Relaxed structures from a DFT study of SiH3 adsorbed on bare cubic TaN(100), distorted

They can include metastable forms and reference structures, such as a clean host or a free molecule. Learned potentials proposed many of the starting structures, and made any amorphous part.

A slab (H3N48SiTa48), relaxed in r2SCAN+rVV10 with the first 32 atoms held:
100
Lattice="12.4087 0 0 0 12.4087 0 0 0 22" pbc="T T F"
N 0 0 5
N 3.102 0 5
N 6.204 0 5
N 9.306 0 5
Ta 1.551 1.551 5
Ta 4.653 1.551 5
Ta 7.755 1.551 5
Ta 10.858 1.551 5
N 0 3.102 5
N 3.102 3.102 5
N 6.204 3.102 5
N 9.306 3.102 5
Ta 1.551 4.653 5
Ta 4.653 4.653 5
Ta 7.755 4.653 5
Ta 10.858 4.653 5
N 0 6.204 5
N 3.102 6.204 5
N 6.204 6.204 5
N 9.306 6.204 5
Ta 1.551 7.755 5
Ta 4.653 7.755 5
Ta 7.755 7.755 5
Ta 10.858 7.755 5
N 0 9.306 5
N 3.102 9.306 5
N 6.204 9.306 5
N 9.306 9.306 5
Ta 1.551 10.858 5
Ta 4.653 10.858 5
Ta 7.755 10.858 5
Ta 10.858 10.858 5
Ta 2.959 0.014 7.124
Ta 9.103 0.021 7.148
N 4.653 1.388 7.101
N 10.815 1.371 7.109
N 1.538 1.718 7.125
N 7.735 1.756 7.098
Ta 3.237 3.11 7.13
N 7.739 4.444 7.099
N 1.532 4.478 7.126
N 4.667 4.815 7.071
N 10.813 4.826 7.109
Ta 2.968 6.171 7.128
N 4.64 7.579 7.145
N 10.809 7.56 7.107
N 1.582 7.915 7.146
N 7.822 7.939 7.106
Ta 3.262 9.308 7.116
N 1.573 10.684 7.148
N 7.823 10.671 7.106
N 4.643 11.035 7.148
N 10.81 11.044 7.105
Ta 6.342 0.005 7.225
Ta 9.488 3.098 7.152
Ta 12.246 3.099 7.189
Ta 0.085 6.203 7.226
Ta 6.343 6.195 7.224
Ta 9.103 6.178 7.151
Ta 6.124 9.308 7.216
Ta 9.537 9.302 7.157
Ta 12.278 9.3 7.187
Ta 0.086 12.401 7.225
Ta 6.019 3.108 7.326
Ta 1.422 1.436 9.228
Ta 7.724 1.476 9.194
Ta 10.978 1.466 9.22
Ta 7.717 4.728 9.197
Ta 10.977 4.73 9.221
Ta 1.424 4.76 9.232
Ta 1.424 7.639 9.244
Ta 10.972 7.664 9.226
Ta 7.64 7.836 9.22
Ta 4.784 7.874 9.247
Ta 4.783 10.74 9.248
Ta 7.642 10.775 9.223
Ta 10.971 10.941 9.224
Ta 1.422 10.965 9.244
Ta 4.718 1.695 9.332
N 2.98 3.091 9.3
N 9.361 3.099 9.338
N 3.113 9.305 9.347
Ta 4.707 4.51 9.387
N 3.084 6.206 9.355
N 9.28 6.232 9.425
N 9.341 9.303 9.354
N 3.081 12.397 9.35
N 9.282 12.374 9.424
N 0.001 3.098 9.531
N 6.16 6.204 9.55
N 0.028 9.301 9.538
N 6.166 12.405 9.549
N 6.418 3.096 9.559
N 12.393 6.204 9.926
N 6.237 9.307 9.924
N 12.392 12.401 9.922
H 4.601 1.802 11.295
Si 4.579 3.361 11.713
H 3.331 3.237 12.532
H 5.717 3.247 12.679

A slab (H3N48SiTa48), relaxed in r2SCAN+rVV10 with the first 32 atoms held:
100
Lattice="12.4087 0 0 0 12.4087 0 0 0 22" pbc="T T F"
N 0 0 5
N 3.102 0 5
N 6.204 0 5
N 9.306 0 5
Ta 1.551 1.551 5
Ta 4.653 1.551 5
Ta 7.755 1.551 5
Ta 10.858 1.551 5
N 0 3.102 5
N 3.102 3.102 5
N 6.204 3.102 5
N 9.306 3.102 5
Ta 1.551 4.653 5
Ta 4.653 4.653 5
Ta 7.755 4.653 5
Ta 10.858 4.653 5
N 0 6.204 5
N 3.102 6.204 5
N 6.204 6.204 5
N 9.306 6.204 5
Ta 1.551 7.755 5
Ta 4.653 7.755 5
Ta 7.755 7.755 5
Ta 10.858 7.755 5
N 0 9.306 5
N 3.102 9.306 5
N 6.204 9.306 5
N 9.306 9.306 5
Ta 1.551 10.858 5
Ta 4.653 10.858 5
Ta 7.755 10.858 5
Ta 10.858 10.858 5
N 4.611 1.336 7.097
N 10.792 1.47 7.127
N 1.605 1.731 7.103
N 7.788 1.73 7.138
Ta 9.361 3.264 7.14
N 1.61 4.467 7.101
N 4.652 4.833 7.07
N 10.994 4.796 7.111
Ta 9.25 6.073 7.13
N 4.657 7.57 7.061
N 10.88 7.58 7.107
N 1.615 7.967 7.101
Ta 3.339 9.303 7.149
Ta 9.435 9.284 7.116
N 1.584 10.693 7.103
N 7.766 10.665 7.149
N 4.623 11.045 7.104
N 10.842 11.03 7.136
Ta 9.157 12.395 7.104
Ta 0.138 0.025 7.174
Ta 2.884 0.005 7.158
Ta 3.335 3.093 7.153
Ta 6.029 3.103 7.193
N 7.639 4.558 7.177
Ta 0.213 6.218 7.177
Ta 2.942 6.21 7.16
N 7.771 7.803 7.154
Ta 6.053 9.274 7.199
Ta 12.327 9.315 7.225
Ta 6.301 12.402 7.241
Ta 12.358 3.097 7.256
Ta 6.265 6.204 7.488
Ta 7.642 1.425 9.232
Ta 4.767 1.48 9.21
Ta 1.418 1.629 9.223
Ta 10.969 1.669 9.223
Ta 1.448 4.578 9.22
Ta 10.988 4.561 9.217
N 9.517 6.211 9.204
Ta 1.442 7.854 9.213
Ta 11.001 7.863 9.206
Ta 10.97 10.748 9.228
Ta 1.421 10.791 9.216
Ta 4.774 10.921 9.212
Ta 7.646 10.987 9.241
N 3.081 3.018 9.327
N 3.001 6.214 9.334
N 3.079 9.395 9.324
N 3.066 12.404 9.349
N 9.322 0 9.354
N 9.304 3.111 9.368
Ta 4.675 4.695 9.396
Ta 4.68 7.715 9.389
N 9.329 9.29 9.36
N 12.35 0.01 9.531
N 6.258 3.054 9.504
Ta 7.646 4.736 9.483
N 0.015 6.212 9.514
Ta 7.665 7.664 9.463
N 6.275 9.346 9.5
N 0.026 3.099 9.893
N 0.025 9.327 9.899
N 6.176 12.407 9.878
N 7.577 6.216 10.833
Si 5.829 6.203 11.09
H 4.448 4.625 11.188
H 4.485 7.801 11.186
H 5.679 6.201 12.569

A slab (H3N48SiTa48), relaxed in rev-vdW-DF2 with the first 32 atoms held:
100
Lattice="12.4534 0 0 0 12.4534 0 0 0 22.0792" pbc="T T F"
N 0 0 5.018
N 3.113 0 5.018
N 6.226 0 5.018
N 9.339 0 5.018
Ta 1.557 1.557 5.018
Ta 4.67 1.557 5.018
Ta 7.783 1.557 5.018
Ta 10.897 1.557 5.018
N 0 3.113 5.018
N 3.113 3.113 5.018
N 6.226 3.113 5.018
N 9.339 3.113 5.018
Ta 1.557 4.67 5.018
Ta 4.67 4.67 5.018
Ta 7.783 4.67 5.018
Ta 10.897 4.67 5.018
N 0 6.226 5.018
N 3.113 6.226 5.018
N 6.226 6.226 5.018
N 9.339 6.226 5.018
Ta 1.557 7.783 5.018
Ta 4.67 7.783 5.018
Ta 7.783 7.783 5.018
Ta 10.897 7.783 5.018
N 0 9.339 5.018
N 3.113 9.339 5.018
N 6.226 9.339 5.018
N 9.339 9.339 5.018
Ta 1.557 10.897 5.018
Ta 4.67 10.897 5.018
Ta 7.783 10.897 5.018
Ta 10.897 10.897 5.018
N 4.674 1.392 7.12
N 10.871 1.38 7.148
N 7.78 1.741 7.144
N 7.782 4.482 7.145
N 4.682 4.833 7.093
N 10.871 4.842 7.148
N 10.873 7.601 7.148
N 10.872 11.073 7.146
Ta 2.977 0.008 7.171
Ta 9.164 0.001 7.176
N 1.556 1.721 7.152
Ta 3.261 3.117 7.174
Ta 9.51 3.111 7.175
Ta 12.315 3.111 7.227
N 1.554 4.501 7.152
Ta 2.986 6.208 7.174
Ta 9.165 6.221 7.178
N 4.663 7.615 7.167
N 1.575 7.943 7.172
N 7.817 7.966 7.154
Ta 3.259 9.34 7.161
Ta 9.534 9.337 7.18
Ta 12.33 9.336 7.229
N 1.569 10.729 7.171
N 7.818 10.711 7.153
N 4.663 11.065 7.168
Ta 6.354 0.004 7.256
Ta 6.064 3.118 7.309
Ta 0.102 6.226 7.254
Ta 6.354 6.217 7.255
Ta 6.127 9.34 7.256
Ta 0.1 12.449 7.252
Ta 7.755 1.492 9.249
Ta 1.455 1.465 9.264
Ta 10.989 1.51 9.261
Ta 7.75 4.734 9.251
Ta 10.988 4.709 9.261
Ta 1.456 4.757 9.266
Ta 1.457 7.702 9.28
Ta 10.98 7.738 9.265
Ta 7.703 7.808 9.266
Ta 4.764 7.869 9.277
Ta 4.765 10.811 9.278
Ta 7.706 10.869 9.268
Ta 10.98 10.937 9.263
Ta 1.455 10.972 9.279
Ta 4.731 1.671 9.357
N 3.009 3.103 9.357
N 9.39 3.111 9.406
Ta 4.722 4.556 9.411
N 3.108 6.231 9.419
N 3.107 9.339 9.412
N 9.374 9.337 9.427
N 3.105 12.442 9.412
N 9.32 6.246 9.475
N 9.322 12.43 9.475
N 0.005 3.11 9.585
N 6.4 3.109 9.561
N 6.19 6.227 9.596
N 0.018 9.336 9.601
N 6.197 12.448 9.594
N 12.427 6.231 9.816
N 6.27 9.34 9.774
N 12.427 12.443 9.817
H 4.633 1.83 11.326
Si 4.61 3.399 11.755
H 3.361 3.272 12.587
H 5.766 3.282 12.712

A slab (H3N48SiTa48), relaxed in vdW-DF2 with the first 32 atoms held:
100
Lattice="12.7711 0 0 0 12.7711 0 0 0 22.6424" pbc="T T F"
N 0 0 5.146
N 3.193 0 5.146
N 6.385 0 5.146
N 9.578 0 5.146
Ta 1.596 1.596 5.146
Ta 4.789 1.596 5.146
Ta 7.981 1.596 5.146
Ta 11.175 1.596 5.146
N 0 3.193 5.146
N 3.193 3.193 5.146
N 6.385 3.193 5.146
N 9.578 3.193 5.146
Ta 1.596 4.789 5.146
Ta 4.789 4.789 5.146
Ta 7.981 4.789 5.146
Ta 11.175 4.789 5.146
N 0 6.385 5.146
N 3.193 6.385 5.146
N 6.385 6.385 5.146
N 9.578 6.385 5.146
Ta 1.596 7.981 5.146
Ta 4.789 7.981 5.146
Ta 7.981 7.981 5.146
Ta 11.175 7.981 5.146
N 0 9.578 5.146
N 3.193 9.578 5.146
N 6.385 9.578 5.146
N 9.578 9.578 5.146
Ta 1.596 11.175 5.146
Ta 4.789 11.175 5.146
Ta 7.981 11.175 5.146
Ta 11.175 11.175 5.146
N 4.931 4.92 7.229
N 11.102 1.382 7.337
N 4.728 1.523 7.306
N 1.609 1.756 7.337
N 7.95 1.818 7.331
N 7.97 4.577 7.341
N 11.102 4.947 7.34
N 11.095 7.786 7.333
N 8.05 8.195 7.319
Ta 3.344 9.603 7.323
N 8.036 11.011 7.33
N 11.105 11.345 7.331
Ta 3.038 12.738 7.322
Ta 6.511 0.033 7.446
Ta 9.332 0.035 7.357
Ta 9.773 3.172 7.375
Ta 12.569 3.163 7.387
Ta 3.255 3.353 7.379
N 1.457 4.649 7.367
Ta 3.147 6.203 7.365
Ta 6.562 6.401 7.431
Ta 9.341 6.373 7.361
N 4.753 7.802 7.371
N 1.662 8.042 7.364
Ta 12.623 9.541 7.404
Ta 9.822 9.564 7.367
N 1.6 10.966 7.399
N 4.778 11.375 7.406
Ta 0.025 6.381 7.513
Ta 6.312 9.595 7.472
Ta 0.058 12.743 7.471
Ta 6.225 3.2 7.615
Ta 1.431 1.451 9.526
Ta 7.92 1.524 9.512
Ta 11.312 1.472 9.53
Ta 7.899 4.883 9.515
Ta 11.304 4.874 9.545
Ta 1.46 7.805 9.548
Ta 7.848 8.098 9.528
Ta 7.836 11.066 9.539
Ta 11.302 11.276 9.537
Ta 4.848 1.762 9.639
N 3.036 3.142 9.568
N 9.625 3.175 9.557
Ta 1.424 4.895 9.561
N 3.151 6.36 9.638
Ta 11.319 7.846 9.555
Ta 4.95 8.127 9.555
N 3.248 9.563 9.595
N 9.583 9.587 9.58
Ta 4.935 11.025 9.572
Ta 1.43 11.313 9.568
N 9.545 12.743 9.648
N 3.12 12.766 9.601
Ta 4.803 4.629 9.722
N 9.547 6.4 9.658
N 6.327 0.005 9.832
N 12.746 3.175 9.787
N 6.333 6.381 9.823
N 0.036 9.551 9.781
N 6.608 3.198 9.904
N 12.746 6.373 10.299
N 6.412 9.577 10.291
N 12.745 12.756 10.286
H 4.721 1.923 11.635
Si 4.659 3.477 12.099
H 3.404 3.34 12.901
H 5.792 3.4 13.068

A slab (H3N48SiTa48), relaxed in RPBE with the first 32 atoms held:
100
Lattice="12.5552 0 0 0 12.5552 0 0 0 22.2596" pbc="T T F"
N 0 0 5.059
N 3.139 0 5.059
N 6.277 0 5.059
N 9.416 0 5.059
Ta 1.569 1.569 5.059
Ta 4.708 1.569 5.059
Ta 7.846 1.569 5.059
Ta 10.986 1.569 5.059
N 0 3.139 5.059
N 3.139 3.139 5.059
N 6.277 3.139 5.059
N 9.416 3.139 5.059
Ta 1.569 4.708 5.059
Ta 4.708 4.708 5.059
Ta 7.846 4.708 5.059
Ta 10.986 4.708 5.059
N 0 6.277 5.059
N 3.139 6.277 5.059
N 6.277 6.277 5.059
N 9.416 6.277 5.059
Ta 1.569 7.846 5.059
Ta 4.708 7.846 5.059
Ta 7.846 7.846 5.059
Ta 10.986 7.846 5.059
N 0 9.416 5.059
N 3.139 9.416 5.059
N 6.277 9.416 5.059
N 9.416 9.416 5.059
Ta 1.569 10.986 5.059
Ta 4.708 10.986 5.059
Ta 7.846 10.986 5.059
Ta 10.986 10.986 5.059
N 4.723 4.87 7.149
Ta 3 0.013 7.219
Ta 9.227 0.01 7.237
N 4.709 1.407 7.182
N 10.946 1.395 7.198
N 1.564 1.738 7.208
N 7.831 1.762 7.19
Ta 3.277 3.147 7.228
Ta 9.588 3.136 7.238
N 1.558 4.534 7.208
N 7.833 4.51 7.191
N 10.945 4.877 7.198
Ta 3.011 6.247 7.223
Ta 9.226 6.262 7.24
N 4.691 7.673 7.228
N 10.945 7.659 7.195
N 1.599 8.007 7.229
N 7.906 8.032 7.198
Ta 3.29 9.418 7.21
Ta 9.631 9.413 7.249
N 1.59 10.814 7.229
N 7.906 10.799 7.197
N 4.693 11.16 7.23
N 10.946 11.166 7.193
Ta 6.402 0.003 7.307
Ta 12.408 3.135 7.273
Ta 0.084 6.276 7.29
Ta 6.404 6.271 7.304
Ta 6.198 9.418 7.283
Ta 12.433 9.41 7.275
Ta 0.085 12.55 7.289
Ta 6.099 3.145 7.39
Ta 1.439 1.46 9.328
Ta 7.814 1.497 9.304
Ta 11.097 1.49 9.327
Ta 1.44 4.81 9.332
Ta 7.807 4.78 9.307
Ta 11.096 4.779 9.328
Ta 1.441 7.733 9.346
Ta 11.089 7.762 9.333
Ta 7.743 7.916 9.328
Ta 4.839 7.963 9.346
Ta 4.839 10.871 9.348
Ta 7.745 10.915 9.331
Ta 1.439 11.09 9.346
Ta 11.088 11.062 9.331
Ta 4.772 1.704 9.442
N 3.022 3.125 9.43
N 9.472 3.135 9.469
Ta 4.76 4.572 9.499
N 3.112 6.279 9.486
N 3.158 9.415 9.476
N 9.453 9.413 9.495
N 3.108 12.543 9.477
N 9.385 6.3 9.559
N 9.387 12.527 9.558
N 6.475 3.133 9.662
N 12.546 3.135 9.655
N 6.241 6.28 9.669
N 0.02 9.411 9.662
N 6.248 12.548 9.672
N 12.533 6.277 10.013
N 6.318 9.416 10.003
N 12.533 12.547 10.011
H 4.671 1.841 11.435
Si 4.65 3.413 11.861
H 3.408 3.289 12.711
H 5.802 3.299 12.831

A slab (H3N48SiTa48), relaxed in rev-vdW-DF2 with the first 32 atoms held:
100
Lattice="12.4534 0 0 0 12.4534 0 0 0 22.0792" pbc="T T F"
N 0 0 5.018
N 3.113 0 5.018
N 6.226 0 5.018
N 9.339 0 5.018
Ta 1.557 1.557 5.018
Ta 4.67 1.557 5.018
Ta 7.783 1.557 5.018
Ta 10.897 1.557 5.018
N 0 3.113 5.018
N 3.113 3.113 5.018
N 6.226 3.113 5.018
N 9.339 3.113 5.018
Ta 1.557 4.67 5.018
Ta 4.67 4.67 5.018
Ta 7.783 4.67 5.018
Ta 10.897 4.67 5.018
N 0 6.226 5.018
N 3.113 6.226 5.018
N 6.226 6.226 5.018
N 9.339 6.226 5.018
Ta 1.557 7.783 5.018
Ta 4.67 7.783 5.018
Ta 7.783 7.783 5.018
Ta 10.897 7.783 5.018
N 0 9.339 5.018
N 3.113 9.339 5.018
N 6.226 9.339 5.018
N 9.339 9.339 5.018
Ta 1.557 10.897 5.018
Ta 4.67 10.897 5.018
Ta 7.783 10.897 5.018
Ta 10.897 10.897 5.018
N 4.661 1.367 7.144
N 1.591 4.482 7.144
N 4.668 4.834 7.091
N 10.919 4.845 7.132
Ta 9.19 6.226 7.142
N 4.669 7.618 7.09
N 10.919 7.608 7.132
N 1.591 7.971 7.144
N 4.661 11.085 7.144
Ta 0.107 0 7.229
Ta 2.944 0 7.178
Ta 9.185 -0.001 7.166
N 10.864 1.406 7.153
N 1.571 1.725 7.155
N 7.797 1.734 7.163
Ta 3.303 3.103 7.165
Ta 6.089 3.136 7.243
Ta 9.469 3.151 7.17
N 7.764 4.536 7.204
Ta 0.157 6.226 7.233
Ta 2.986 6.227 7.19
N 7.764 7.917 7.203
Ta 3.303 9.35 7.166
Ta 6.089 9.317 7.243
Ta 9.469 9.302 7.17
N 1.571 10.728 7.155
N 7.796 10.718 7.164
N 10.864 11.047 7.153
Ta 6.344 0 7.275
Ta 12.35 3.108 7.251
Ta 12.35 9.345 7.25
Ta 6.308 6.226 7.437
Ta 10.996 4.607 9.231
Ta 10.997 7.846 9.231
Ta 1.461 1.518 9.263
Ta 7.718 1.468 9.268
Ta 4.747 1.57 9.253
Ta 10.98 1.577 9.259
Ta 1.476 4.673 9.25
N 9.509 6.227 9.259
Ta 1.476 7.78 9.25
Ta 1.461 10.935 9.263
Ta 4.748 10.882 9.253
Ta 10.981 10.876 9.259
Ta 7.718 10.985 9.269
N 3.092 0 9.442
N 3.076 3.035 9.372
N 9.353 3.128 9.41
Ta 4.659 4.685 9.396
N 3.02 6.226 9.428
Ta 4.658 7.768 9.393
N 9.353 9.325 9.41
N 3.076 9.418 9.373
N 9.359 0 9.46
Ta 7.695 4.746 9.476
Ta 7.697 7.709 9.474
N 6.282 3.086 9.561
N 12.434 6.226 9.625
N 6.282 9.366 9.562
N 6.184 0 9.725
N 12.412 0 9.726
N 0.039 3.093 9.705
N 0.039 9.36 9.705
N 7.514 6.23 10.841
Si 5.777 6.227 11.139
H 4.525 4.634 11.22
H 4.534 7.812 11.22
H 5.626 6.225 12.627

A slab (H3N48SiTa48), relaxed in vdW-DF2 with the first 32 atoms held:
100
Lattice="12.7711 0 0 0 12.7711 0 0 0 22.6424" pbc="T T F"
N 0 0 5.146
N 3.193 0 5.146
N 6.385 0 5.146
N 9.578 0 5.146
Ta 1.596 1.596 5.146
Ta 4.789 1.596 5.146
Ta 7.981 1.596 5.146
Ta 11.175 1.596 5.146
N 0 3.193 5.146
N 3.193 3.193 5.146
N 6.385 3.193 5.146
N 9.578 3.193 5.146
Ta 1.596 4.789 5.146
Ta 4.789 4.789 5.146
Ta 7.981 4.789 5.146
Ta 11.175 4.789 5.146
N 0 6.385 5.146
N 3.193 6.385 5.146
N 6.385 6.385 5.146
N 9.578 6.385 5.146
Ta 1.596 7.981 5.146
Ta 4.789 7.981 5.146
Ta 7.981 7.981 5.146
Ta 11.175 7.981 5.146
N 0 9.578 5.146
N 3.193 9.578 5.146
N 6.385 9.578 5.146
N 9.578 9.578 5.146
Ta 1.596 11.175 5.146
Ta 4.789 11.175 5.146
Ta 7.981 11.175 5.146
Ta 11.175 11.175 5.146
N 4.736 1.397 7.321
N 11.113 1.531 7.347
N 1.666 1.797 7.325
Ta 9.605 3.388 7.348
N 1.652 4.637 7.331
N 11.328 4.912 7.334
N 4.798 4.976 7.289
N 4.807 7.769 7.268
N 11.158 7.909 7.309
N 7.994 8.018 7.344
N 1.67 8.19 7.326
Ta 9.619 9.692 7.336
N 1.647 11.024 7.33
N 4.739 11.35 7.334
Ta 9.507 12.642 7.33
Ta 0.178 0.041 7.388
Ta 2.951 0.019 7.373
N 8.034 1.696 7.358
Ta 3.45 3.194 7.37
Ta 6.195 3.187 7.399
N 7.851 4.718 7.388
Ta 9.546 6.213 7.364
Ta 0.222 6.426 7.382
Ta 3.03 6.407 7.367
Ta 6.191 9.536 7.415
Ta 3.452 9.556 7.37
N 7.888 11.023 7.406
N 11.257 11.316 7.37
Ta 12.746 3.19 7.512
Ta 12.735 9.596 7.504
Ta 6.436 12.759 7.52
Ta 6.447 6.387 7.768
N 9.816 6.411 9.439
Ta 7.852 1.439 9.537
Ta 4.944 1.474 9.541
Ta 1.442 1.724 9.548
Ta 11.31 1.751 9.529
Ta 1.452 4.686 9.54
Ta 11.321 4.679 9.531
Ta 1.441 8.119 9.538
Ta 11.322 8.116 9.503
Ta 1.447 11.078 9.543
Ta 4.933 11.279 9.544
N 3.181 0.006 9.582
N 3.15 3.13 9.56
N 9.595 3.21 9.612
N 3.106 6.393 9.576
N 9.606 9.557 9.611
N 3.146 9.665 9.563
Ta 11.31 11.04 9.557
Ta 7.837 11.334 9.586
N 9.578 12.767 9.601
Ta 4.793 7.927 9.747
N 12.715 0.019 9.777
N 6.445 3.132 9.765
Ta 4.797 4.848 9.753
Ta 7.833 4.871 9.819
N 0.017 6.402 9.758
Ta 7.862 7.892 9.783
N 6.453 9.625 9.777
N 6.363 0.001 10.291
N 0.018 3.194 10.269
N 0.018 9.604 10.271
N 7.804 6.405 11.151
Si 6.037 6.38 11.448
H 4.473 4.642 11.523
H 4.507 8.164 11.519
H 5.881 6.38 12.924

A slab (H3N48SiTa48), relaxed in RPBE with the first 32 atoms held:
100
Lattice="12.5552 0 0 0 12.5552 0 0 0 22.2596" pbc="T T F"
N 0 0 5.059
N 3.139 0 5.059
N 6.277 0 5.059
N 9.416 0 5.059
Ta 1.569 1.569 5.059
Ta 4.708 1.569 5.059
Ta 7.846 1.569 5.059
Ta 10.986 1.569 5.059
N 0 3.139 5.059
N 3.139 3.139 5.059
N 6.277 3.139 5.059
N 9.416 3.139 5.059
Ta 1.569 4.708 5.059
Ta 4.708 4.708 5.059
Ta 7.846 4.708 5.059
Ta 10.986 4.708 5.059
N 0 6.277 5.059
N 3.139 6.277 5.059
N 6.277 6.277 5.059
N 9.416 6.277 5.059
Ta 1.569 7.846 5.059
Ta 4.708 7.846 5.059
Ta 7.846 7.846 5.059
Ta 10.986 7.846 5.059
N 0 9.416 5.059
N 3.139 9.416 5.059
N 6.277 9.416 5.059
N 9.416 9.416 5.059
Ta 1.569 10.986 5.059
Ta 4.708 10.986 5.059
Ta 7.846 10.986 5.059
Ta 10.986 10.986 5.059
N 4.719 4.882 7.143
N 4.719 7.673 7.143
Ta 2.931 -0.001 7.247
Ta 9.267 0 7.201
N 4.67 1.372 7.188
N 10.948 1.427 7.215
N 1.6 1.741 7.192
N 7.873 1.749 7.23
Ta 3.355 3.136 7.237
Ta 9.525 3.202 7.219
N 1.625 4.52 7.189
N 11.031 4.882 7.19
Ta 9.302 6.278 7.213
N 11.033 7.673 7.19
N 1.624 8.034 7.19
Ta 3.354 9.419 7.237
Ta 9.524 9.352 7.218
N 1.6 10.813 7.192
N 7.874 10.806 7.229
N 10.947 11.127 7.215
N 4.67 11.182 7.188
Ta 0.124 -0.001 7.261
Ta 6.369 -0.001 7.302
Ta 12.477 3.139 7.294
Ta 6.133 3.155 7.289
N 7.814 4.595 7.262
Ta 0.182 6.277 7.266
Ta 3.002 6.277 7.25
N 7.813 7.96 7.261
Ta 6.133 9.399 7.29
Ta 12.477 9.416 7.294
Ta 6.359 6.277 7.543
Ta 7.735 1.445 9.338
Ta 4.816 1.524 9.317
Ta 1.448 1.624 9.322
Ta 11.097 1.668 9.326
Ta 1.469 4.631 9.319
Ta 11.12 4.617 9.308
N 9.632 6.278 9.324
Ta 1.471 7.923 9.318
Ta 11.121 7.937 9.307
Ta 1.449 10.931 9.321
Ta 11.097 10.886 9.325
Ta 4.816 11.031 9.317
Ta 7.735 11.108 9.338
N 3.1 0 9.484
N 9.423 -0.001 9.489
N 3.112 3.049 9.46
N 9.442 3.157 9.49
Ta 4.709 4.732 9.497
N 3.033 6.277 9.466
Ta 4.713 7.825 9.496
N 9.442 9.398 9.489
N 3.112 9.505 9.462
N 6.341 3.096 9.635
Ta 7.748 4.789 9.573
N 0.021 6.277 9.648
Ta 7.751 7.763 9.572
N 6.341 9.458 9.636
N 12.506 -0.001 9.679
N 6.239 0 9.958
N 0.027 3.125 9.97
N 0.028 9.43 9.968
N 7.648 6.278 10.941
Si 5.88 6.276 11.199
H 4.513 4.651 11.306
H 4.524 7.899 11.306
H 5.726 6.276 12.692
